Relaxed crystal structures

CsYMnTe3 (Cmcm), relaxed in r2SCAN+rVV10:
{"group": "Cmcm", "cell": {"a": 4.429, "b": 16.718, "c": 11.709}, "sites": [["Cs", "4c", 0, 0.2563, 0.25], ["Y", "4a", 0, 0, 0], ["Mn", "4c", 0, 0.5398, 0.25], ["Te", "4c", 0, 0.9417, 0.25], ["Te", "8f", 0, 0.3763, 0.5539]]}

MnTe2 (Pa-3), relaxed in r2SCAN+rVV10:
{"group": "Pa-3", "cell": {"a": 6.898}, "sites": [["Mn", "4a", 0, 0, 0], ["Te", "8c", 0.3837, 0.3837, 0.3837]]}

MgMnTe2 (Pnnm), relaxed in r2SCAN+rVV10:
{"group": "Pnnm", "cell": {"a": 6.734, "b": 7.207, "c": 4.155}, "sites": [["Mn", "2a", 0, 0, 0], ["Mg", "2d", 0, 0.5, 0.5], ["Te", "4g", 0.2541, 0.3335, 0]]}

MgMn3Te4 (Pmma), relaxed in r2SCAN+rVV10:
{"group": "Pmma", "cell": {"a": 6.659, "b": 8.263, "c": 7.155}, "sites": [["Mg", "2a", 0, 0, 0], ["Mn", "2b", 0, 0.5, 0], ["Mn", "4h", 0, 0.2521, 0.5], ["Te", "2e", 0.25, 0, 0.3387], ["Te", "2f", 0.25, 0.5, 0.3325], ["Te", "4k", 0.25, 0.2541, 0.831]]}

Mn2CrTe3 (P63/mcm), relaxed in r2SCAN+rVV10:
{"group": "P6_3/mcm", "cell": {"a": 7.085, "c": 6.539}, "sites": [["Mn", "4d", "1/3", "2/3", 0], ["Cr", "2b", 0, 0, 0], ["Te", "6g", 0.3307, 0, 0.25]]}

MgMnTe2 (Pna21), relaxed in r2SCAN+rVV10:
{"group": "Pna2_1", "cell": {"a": 7.78, "b": 8.998, "c": 7.361}, "sites": [["Mn", "4a", 0.0818, 0.1256, 0], ["Mg", "4a", 0.0849, 0.6243, -0.001], ["Te", "4a", 0.0787, 0.1213, 0.3699], ["Te", "4a", 0.0875, 0.6288, 0.3784]]}

MgMn4Te5 (C2221), relaxed in r2SCAN+rVV10:
{"group": "C222_1", "cell": {"a": 20.68, "b": 7.141, "c": 6.657}, "sites": [["Mg", "4a", 0.1996, 0, 0], ["Mn", "4a", 0.0009, 0, 0], ["Mn", "4a", 0.4017, 0, 0], ["Mn", "4a", 0.599, 0, 0], ["Mn", "4a", 0.8011, 0, 0], ["Te", "4b", 0, 0.3325, 0.25], ["Te", "8c", 0.1987, 0.3352, 0.2494], ["Te", "8c", 0.4014, 0.3317, 0.2476]]}

MgMn4Te5 (Cmcm), relaxed in r2SCAN+rVV10:
{"group": "Cmcm", "cell": {"a": 20.633, "b": 7.147, "c": 6.644}, "sites": [["Mg", "4a", 0, 0, 0], ["Mn", "8e", 0.2013, 0, 0], ["Mn", "8e", 0.3992, 0, 0], ["Te", "4c", 0, 0.3387, 0.25], ["Te", "8g", 0.2, 0.3326, 0.25], ["Te", "8g", 0.3978, 0.3313, 0.25]]}

MgMn4Te5 (I-4), relaxed in r2SCAN+rVV10:
{"group": "I-4", "cell": {"a": 9.978, "c": 6.313}, "sites": [["Mg", "2a", 0, 0, 0], ["Mn", "8g", 0.1985, 0.4009, -0.0008], ["Te", "2c", 0, 0.5, 0.25], ["Te", "8g", 0.2032, 0.8978, 0.2558]]}

MgMn4Te5 (P63/mmc), relaxed in r2SCAN+rVV10:
{"group": "P6_3/mmc", "cell": {"a": 4.131, "c": 33.221}, "sites": [["Mg", "2a", 0, 0, 0], ["Mn", "4e", 0, 0, 0.1021], ["Mn", "4e", 0, 0, 0.2007], ["Te", "4f", "1/3", "2/3", 0.052], ["Te", "4f", "1/3", "2/3", 0.6514], ["Te", "2c", "1/3", "2/3", 0.25]]}
